Relaxed point defects in SiMgLi4Te4I2 (C222)

Each is one defect in a periodic cell, named by the atoms that it adds and removes. Nearby atoms may have rearranged, and its site needn't be the most stable one. Unless it was free, the lattice is the bulk crystal's, which may come from another functional.

Si in place of one I atom (I7Li16Mg4Si5Te16, charge +2, atomic moments summing to 0.4 μB), relaxed in r2SCAN+rVV10:
48
Lattice="3.0878 9.6098 6.1827 3.0878 -9.6098 6.1827 12.3512 0 0" pbc="T T T"
Te 1.369 1.447 1.334
Te 10.831 -1.604 1.395
Te 7.663 1.583 1.368
Te 4.828 -1.375 1.459
Li 6.2 3.069 2.977
Li 6.123 -3.156 3.075
Li 12.277 -3.18 3.057
Mg 2.939 -0.017 3.065
Mg 9.198 -0.025 3.079
Li 12.578 2.947 3.279
I 4.644 -4.804 4.615
I 7.478 4.836 4.628
I 10.838 -4.824 4.674
Te 13.686 -1.582 4.739
Te 7.514 -1.524 4.805
Te 4.683 1.534 4.756
Te 10.824 1.518 4.764
Li 4.493 4.537 5.127
Si 14.651 2.581 5.268
Si 9.258 -9.485 6.127
Li 6.106 -6.506 6.143
Li 15.294 -3.318 6.131
Si 12.194 -0.107 6.128
Li 9.094 -3.341 6.235
Li 9.114 3.172 6.187
Si 15.325 9.562 6.163
Si 6.137 -0.03 6.277
Li 12.02 6.639 6.266
Li 6.26 6.668 6.327
Li 12.527 -6.274 6.357
Te 13.728 1.542 7.448
Te 4.514 -1.481 7.505
Te 10.819 -1.601 7.605
Te 7.546 1.491 7.672
I 10.742 4.789 7.701
I 4.732 4.918 7.824
I 7.426 -4.934 8.045
I 14.124 -4.784 8.14
Li 6.113 -2.859 9.045
Li 12.394 3.301 9.231
Li 12.265 -3.179 9.288
Mg 9.228 -0.051 9.325
Mg 15.451 0.116 9.28
Li 6.183 3.171 9.319
Te 13.681 -1.405 10.806
Te 10.922 1.607 10.842
Te 7.501 -1.641 10.956
Te 17.062 1.575 10.967

Si in place of one I atom (I7Li16Mg4Si5Te16, charge -2, atomic moments summing to 0.4 μB), relaxed in r2SCAN+rVV10:
48
Lattice="3.0878 9.6098 6.1827 3.0878 -9.6098 6.1827 12.3512 0 0" pbc="T T T"
Si 6.003 0.059 0.114
Te 10.89 -1.644 1.216
Te 7.627 1.492 1.392
Te 4.476 -1.289 1.599
Te 1.79 2.731 2.244
Li 6.128 -3.017 3.024
Li 12.428 -2.98 2.969
Mg 9.255 -0.23 2.968
Li 6.32 3.152 3.124
Li 11.726 3.27 3.076
Mg 3.102 0.493 3.347
Si 13.944 4.622 4.035
I 10.833 -4.793 4.273
I 4.616 -4.773 4.54
Te 7.552 -1.498 4.726
Te 13.934 -1.462 4.749
Te 10.871 1.38 4.729
I 7.802 4.835 4.687
Te 4.935 1.733 4.917
Li 12.133 -6.737 5.712
Li 9.469 -2.993 5.836
Li 12.419 6.306 5.875
Li 3.101 3.343 6.134
Si 12.425 -0.007 6.171
Li 9.356 3.155 6.187
Li 6.216 6.525 6.186
Si 3.269 -9.499 6.251
Li 6.332 -6.023 6.291
Li 15.253 -3.498 6.277
Si 6.066 -0.082 6.47
I 13.314 -5.062 7.492
I 8.278 -4.644 7.601
Te 10.969 -1.501 7.564
Te 13.935 1.413 7.62
Te 7.771 1.588 7.62
I 10.853 4.847 7.709
I 4.709 4.878 7.77
Te 16.467 -2.922 8.677
Li 6.679 -3.292 9.203
Li 12.32 -3.168 9.221
Li 12.309 3.028 9.176
Li 6.198 3.064 9.209
Mg 9.271 0.022 9.285
Mg 15.431 -0.367 9.408
Te 17.097 1.351 10.704
Te 7.694 -1.566 10.859
Te 10.805 1.633 11.034
Te 13.518 -1.539 11.075

Si in place of one Li atom (I8Li15Mg4Si5Te16, charge +3), loosely relaxed in r2SCAN+rVV10:
48
Lattice="3.0878 9.6098 6.1827 3.0878 -9.6098 6.1827 12.3512 0 0" pbc="T T T"
Te 4.646 -1.616 1.236
Te 1.425 1.541 1.345
Te 11.026 -1.568 1.541
Te 7.538 1.482 1.479
Mg 3.22 0.059 2.872
Li 12.504 -3.349 2.972
Li 6.172 -2.903 2.968
Li 6.117 3.148 3.045
Mg 9.265 -0.033 3.079
Li 12.519 2.999 3.223
I 7.959 4.663 4.301
I 10.902 -4.8 4.55
I 4.323 -4.279 4.678
Te 13.793 -1.468 4.705
Te 4.697 1.519 4.729
Te 7.622 -1.581 4.769
Te 10.927 1.489 4.79
I 13.723 4.799 4.76
Li 6.261 6.298 5.81
Si 6.242 0.063 6.041
Li 6.321 -6.538 6.199
Li 12.196 -6.527 6.157
Li 9.27 -3.308 6.173
Si 3.085 -2.706 6.177
Li 9.251 3.184 6.185
Li 15.435 3.226 6.178
Si 15.435 9.544 6.183
Si 9.261 9.57 6.178
Si 12.28 0.058 6.326
Li 12.269 6.29 6.55
Te 10.902 -1.587 7.597
Te 4.731 -1.472 7.646
Te 7.586 1.488 7.586
Te 13.829 1.514 7.629
I 4.801 4.799 7.588
I 14.201 -4.287 7.668
I 7.628 -4.801 7.782
I 10.559 4.661 8.055
Li 5.995 3.009 9.146
Mg 9.254 -0.039 9.283
Li 12.404 3.146 9.305
Li 6.032 -3.358 9.375
Li 12.362 -2.91 9.39
Mg 15.304 0.056 9.488
Te 7.49 -1.571 10.826
Te 10.986 1.482 10.875
Te 17.092 1.542 11.022
Te 13.88 -1.62 11.126

One interstitial Li atom (I20Li41Mg10Si10Te40, charge +1), relaxed in r2SCAN+rVV10:
121
Lattice="-3.0878 -9.6098 -12.3654 -3.0878 9.6098 -12.3654 12.3512 0 -12.3654" pbc="T T T"
Si 6.177 0.008 -37.008
Te 4.748 1.542 -32.326
Si 6.178 0.006 -30.911
Te 4.747 -1.528 -29.504
Te 1.433 1.53 -29.5
Te 7.606 1.538 -29.498
I 7.71 -4.8 -29.312
Li 6.173 -3.113 -27.824
Mg -2.919 0.009 -27.827
Mg 3.096 0 -27.824
Li 6.169 3.119 -27.823
I 4.629 -4.797 -26.362
I 7.711 4.806 -26.342
Te 7.605 -1.529 -26.15
Te 1.434 -1.529 -26.146
Te 4.74 1.534 -26.148
Te -1.4 1.571 -26.118
Li 6.131 -6.356 -24.715
Li 3.09 -3.208 -24.726
Li 9.256 -3.191 -24.729
Si 0.021 -0.001 -24.721
Si 6.169 -0.002 -24.738
Li 3.09 3.206 -24.733
Li 6.167 6.384 -24.723
Te -1.439 -1.521 -23.323
Te 4.752 -1.539 -23.315
Te 1.436 1.536 -23.311
Te 7.594 1.542 -23.326
Te -4.738 1.551 -23.288
Te 7.828 8.066 -23.297
I 1.537 -4.803 -23.117
I 7.726 -4.81 -23.123
I 4.627 4.806 -23.115
Mg 9.236 -0.007 -21.679
Mg 6.166 -9.592 -21.614
Li 3.084 -6.474 -21.641
Li 9.255 -6.458 -21.612
Li -0.006 -3.127 -21.643
Li 6.178 -3.131 -21.638
Mg -3.065 -0.005 -21.604
Mg 3.085 -0.015 -21.642
Li 0.002 3.126 -21.636
Li 6.168 3.125 -21.645
Li 3.087 6.478 -21.64
Li 9.273 6.473 -21.617
I -1.549 -4.811 -20.16
I 4.63 -4.804 -20.163
I 1.543 4.806 -20.169
I 7.709 4.805 -20.17
Te -4.746 -1.529 -19.962
Te 1.423 -1.539 -19.965
Te 7.614 -1.526 -19.961
Te -1.421 1.54 -19.955
Te 4.734 1.535 -19.971
Te 4.52 8.071 -19.967
Si 3.104 -9.603 -18.56
Li 0.041 -6.356 -18.565
Li 6.173 -6.397 -18.55
Li 3.084 -3.207 -18.553
Li 9.218 -3.244 -18.557
Si 6.151 -0.005 -18.563
Li 9.25 3.226 -18.556
Li 0.007 6.385 -18.558
Li -3.082 -3.194 -18.55
Si 0.004 -0.003 -18.545
Li -3.087 3.199 -18.546
Li 3.083 3.209 -18.546
Li 6.18 6.404 -18.544
Te 7.57 1.565 -17.162
Te 1.686 8.045 -17.163
Te -1.428 -1.532 -17.131
Te 4.737 -1.529 -17.133
Te 10.896 -1.503 -17.149
Te 1.431 1.533 -17.135
I 1.548 -4.8 -16.921
I 7.71 -4.808 -16.918
I -1.537 4.808 -16.938
I 4.633 4.807 -16.938
Li 3.109 -6.467 -15.464
Li -3.093 -6.406 -15.457
Li 0.001 -3.118 -15.457
Li 6.154 -3.135 -15.464
Mg -3.089 0.001 -15.46
Mg 3.076 0.002 -15.457
Mg 9.091 0.002 -15.457
Li 0.001 3.116 -15.457
Li -3.088 6.416 -15.457
Li 6.155 3.14 -15.448
Li 3.105 6.471 -15.449
I -1.545 -4.8 -13.97
I 4.635 -4.802 -13.973
I 1.544 4.801 -13.995
Te 1.428 -1.533 -13.778
Te -1.434 1.533 -13.782
Te 4.739 1.531 -13.778
Te 10.893 1.516 -13.766
Te -1.633 8.11 -13.77
Te 7.574 -1.563 -13.75
Li 0.006 -6.381 -12.358
Li 3.082 -3.209 -12.368
Si -0.003 0.002 -12.373
Si 6.154 0.006 -12.352
Li -3.086 3.2 -12.366
Li 3.084 3.213 -12.364
Li 0.043 6.372 -12.36
Te -1.43 -1.529 -10.953
Te 1.422 1.54 -10.957
Te 7.609 1.53 -10.952
Te 4.738 -1.539 -10.945
I -1.546 4.826 -10.767
I 1.546 -4.805 -10.741
Li -0.013 -3.136 -9.297
Mg 3.092 0.02 -9.303
Li 0.005 3.151 -9.301
I -1.534 -4.789 -7.782
Te 1.435 -1.543 -7.62
Te 4.736 1.528 -7.598
Te -1.445 1.551 -7.628
Si -0.005 0.006 -6.276
Te 1.451 1.517 -4.787
Li -0.001 0.009 -3.095

Mg in place of one Li atom (I20Li39Mg11Si10Te40, charge +1), relaxed in r2SCAN+rVV10:
120
Lattice="-3.0878 -9.6098 -12.3654 -3.0878 9.6098 -12.3654 12.3512 0 -12.3654" pbc="T T T"
Te 4.66 1.498 -32.286
Si 6.218 -0.018 -30.889
Te 4.749 -1.52 -29.51
Te 1.426 1.53 -29.493
Te 7.607 1.542 -29.489
I 7.713 -4.798 -29.3
Li 6.179 -3.123 -27.826
Mg 3.084 0.012 -27.807
Li 6.169 3.137 -27.807
I 4.63 -4.787 -26.346
I 7.718 4.812 -26.348
Te 7.604 -1.532 -26.151
Te 1.431 -1.533 -26.148
Te -1.43 1.531 -26.149
Te 4.751 1.534 -26.142
Li 6.113 -6.438 -24.772
Li 3.08 -3.199 -24.726
Si 0.012 0.008 -24.734
Si 6.181 0.003 -24.727
Li 3.092 3.214 -24.734
Li 6.164 6.398 -24.735
Te -4.661 1.499 -23.357
Te -1.418 -1.542 -23.33
Te 4.749 -1.534 -23.318
Te 1.439 1.536 -23.319
Te 7.601 1.546 -23.319
Te 7.831 8.083 -23.302
I 1.541 -4.798 -23.119
I 7.714 -4.822 -23.109
I 4.629 4.811 -23.115
Mg 9.263 -6.59 -21.637
Li 3.063 -6.471 -21.632
Li 0.008 -3.127 -21.636
Li 6.143 -3.075 -21.59
Mg -3.004 -0.034 -21.602
Mg 3.094 0.006 -21.635
Mg 9.264 0.03 -21.64
Li 0.02 3.137 -21.646
Li 6.173 3.137 -21.641
Li 3.08 6.48 -21.643
Li 9.262 6.468 -21.638
I -1.538 -4.799 -20.167
I 4.623 -4.792 -20.17
I 1.537 4.815 -20.16
I 7.717 4.811 -20.165
Te -4.741 -1.53 -19.976
Te 1.436 -1.526 -19.964
Te 7.617 -1.509 -19.964
Te -1.406 1.546 -19.963
Te 4.746 1.546 -19.964
Te 4.507 8.065 -19.948
Li 9.261 3.217 -18.553
Li 0 6.411 -18.55
Li -0.004 -6.395 -18.545
Li 6.116 -6.346 -18.506
Li -3.075 -3.216 -18.543
Li 3.083 -3.192 -18.538
Li 9.225 -3.161 -18.51
Si 0.017 0.001 -18.539
Si 6.17 0.017 -18.545
Li -3.032 3.167 -18.507
Li 3.089 3.222 -18.549
Li 6.176 6.394 -18.549
Te -1.429 -1.526 -17.136
Te 4.749 -1.522 -17.134
Te 10.925 -1.53 -17.127
Te 1.433 1.545 -17.133
Te 7.605 1.549 -17.135
Te 1.653 8.077 -17.132
I 1.547 -4.802 -16.934
I 7.72 -4.8 -16.932
I -1.546 4.815 -16.935
I 4.635 4.816 -16.93
Mg 0.001 -9.597 -15.471
Li -3.089 -6.474 -15.474
Li 3.087 -6.475 -15.456
Li 0.008 -3.119 -15.464
Li 6.169 -3.114 -15.451
Mg 3.086 0.007 -15.457
Mg 9.24 -0.003 -15.475
Li 0.003 3.136 -15.456
Li 6.171 3.137 -15.458
Li -3.089 6.484 -15.453
Li 3.085 6.485 -15.457
Mg -3.064 -0.005 -15.439
I -1.55 -4.801 -13.985
I 4.635 -4.803 -13.983
I 1.539 4.813 -13.982
Te 1.427 -1.527 -13.781
Te 7.606 -1.521 -13.776
Te -1.43 1.549 -13.779
Te 4.738 1.545 -13.782
Te 10.916 1.543 -13.787
Te -1.661 8.091 -13.767
Li 0.053 -6.346 -12.409
Li -3.049 -3.167 -12.398
Li 3.095 -3.196 -12.376
Si 0.006 0.015 -12.372
Si 6.155 0.003 -12.374
Si 12.309 -0.015 -12.389
Li -3.088 3.218 -12.362
Li 3.081 3.219 -12.365
Li 0 6.395 -12.361
Te -1.438 -1.509 -10.95
Te 4.741 -1.528 -10.95
Te 1.427 1.542 -10.949
Te 7.578 1.547 -10.949
I 1.548 -4.796 -10.746
I -1.543 4.812 -10.747
Li 0.034 -3.075 -9.325
Mg 3.08 0.004 -9.279
Mg 9.178 -0.033 -9.311
Li 0.003 3.138 -9.273
I -1.537 -4.821 -7.804
Te 1.425 -1.531 -7.596
Te -1.427 1.548 -7.595
Te 4.734 1.533 -7.595
Si -0.007 0.006 -6.188
Si 6.162 0.006 -6.18
Te 1.422 1.537 -4.772

Li in place of one Mg atom (I20Li41Mg9Si10Te40, charge -1), relaxed in r2SCAN+rVV10:
120
Lattice="-3.0878 -9.6098 -12.3654 -3.0878 9.6098 -12.3654 12.3512 0 -12.3654" pbc="T T T"
Mg 3.115 -0.002 -34.003
Te 4.74 1.526 -32.314
Si 6.187 -0.039 -30.924
Te 4.73 -1.538 -29.48
Te 1.422 1.536 -29.502
Te 7.592 1.526 -29.494
I 7.716 -4.806 -29.3
Li 6.172 -3.126 -27.822
Mg -3.088 -0.002 -27.795
Mg 3.089 -0.001 -27.823
Li 6.186 3.117 -27.826
I 4.635 -4.811 -26.34
I 7.717 4.805 -26.348
Te 1.449 -1.537 -26.163
Te -1.418 1.528 -26.154
Te 7.617 -1.537 -26.145
Te 4.756 1.535 -26.143
Li 6.182 -6.414 -24.73
Li 3.086 -3.201 -24.732
Si -0.01 -0.034 -24.724
Si 6.181 -0.005 -24.734
Li 3.087 3.196 -24.728
Li 6.182 6.413 -24.731
Te -1.438 -1.486 -23.308
Te 4.754 -1.533 -23.311
Te -4.737 1.49 -23.309
Te 1.437 1.531 -23.334
Te 7.613 1.532 -23.319
Te 7.827 8.081 -23.332
I 1.541 -4.801 -23.11
I 7.726 -4.816 -23.109
I 4.637 4.805 -23.121
Li 9.282 -6.536 -21.658
Li -0.016 -3.074 -21.665
Li 3.082 -6.48 -21.641
Li 6.182 -3.138 -21.642
Li -3.09 -0.002 -21.642
Mg 3.061 -0.001 -21.647
Mg 9.265 -0.003 -21.642
Li -0.018 3.074 -21.62
Li 6.183 3.129 -21.641
Li 3.084 6.476 -21.639
Li 9.283 6.533 -21.622
I -1.543 -4.781 -20.161
I 4.63 -4.807 -20.159
I 1.539 4.797 -20.172
I 7.724 4.809 -20.172
Te -4.733 -1.492 -19.974
Te 1.44 -1.53 -19.952
Te 7.611 -1.541 -19.965
Te -1.44 1.485 -19.974
Te 4.749 1.525 -19.972
Te 4.514 8.08 -19.968
Li -0.01 -6.391 -18.558
Li 6.18 -6.416 -18.552
Li -3.122 -3.161 -18.56
Li 3.082 -3.199 -18.553
Li 9.274 -3.226 -18.555
Si -0.012 0.029 -18.561
Si 6.176 -0.005 -18.554
Li -3.056 3.146 -18.561
Li 9.261 3.212 -18.552
Li 3.082 3.197 -18.549
Li -0.004 6.391 -18.549
Li 6.181 6.409 -18.549
Te -1.414 -1.535 -17.128
Te 4.753 -1.539 -17.133
Te 10.921 -1.538 -17.143
Te 1.446 1.533 -17.115
Te 7.608 1.524 -17.136
Te 1.65 8.076 -17.135
I 1.548 -4.806 -16.936
I 7.719 -4.81 -16.93
I -1.55 4.8 -16.932
I 4.636 4.799 -16.941
Li -3.093 -6.484 -15.459
Li 3.079 -6.489 -15.455
Li -0.006 -3.128 -15.462
Li 6.177 -3.135 -15.458
Mg -3.087 -0.004 -15.488
Mg 3.084 -0.004 -15.46
Mg 9.27 -0.004 -15.454
Li 0.003 3.124 -15.458
Li 6.179 3.125 -15.458
Li -3.08 6.485 -15.455
Li 3.094 6.484 -15.457
I -1.541 -4.809 -13.985
I 4.634 -4.807 -13.984
I 1.542 4.805 -13.983
Te 1.43 -1.541 -13.775
Te 7.597 -1.536 -13.784
Te -1.436 1.526 -13.78
Te 4.743 1.532 -13.78
Te 10.905 1.536 -13.801
Te -1.673 8.08 -13.788
Si -3.076 -9.576 -12.356
Li -0.032 -6.458 -12.357
Li -3.084 -3.22 -12.363
Li 3.076 -3.226 -12.359
Si -0.003 -0.004 -12.367
Si 6.174 -0.001 -12.363
Li -3.076 3.22 -12.36
Li 3.087 3.214 -12.364
Li 0.038 6.457 -12.356
Te 4.74 -1.539 -10.954
Te -1.426 -1.541 -10.945
Te 1.427 1.532 -10.949
Te 7.602 1.526 -10.945
I 1.541 -4.831 -10.756
I -1.537 4.829 -10.759
Li 0 -3.159 -9.274
Mg 3.086 -0.004 -9.274
Li 0.002 3.152 -9.276
I -1.542 -4.831 -7.792
Te 1.425 -1.539 -7.603
Te -1.429 1.536 -7.603
Te 4.74 1.532 -7.601
Si 0.001 0 -6.185
Si 6.172 -0.003 -6.182
Te 1.434 1.528 -4.771
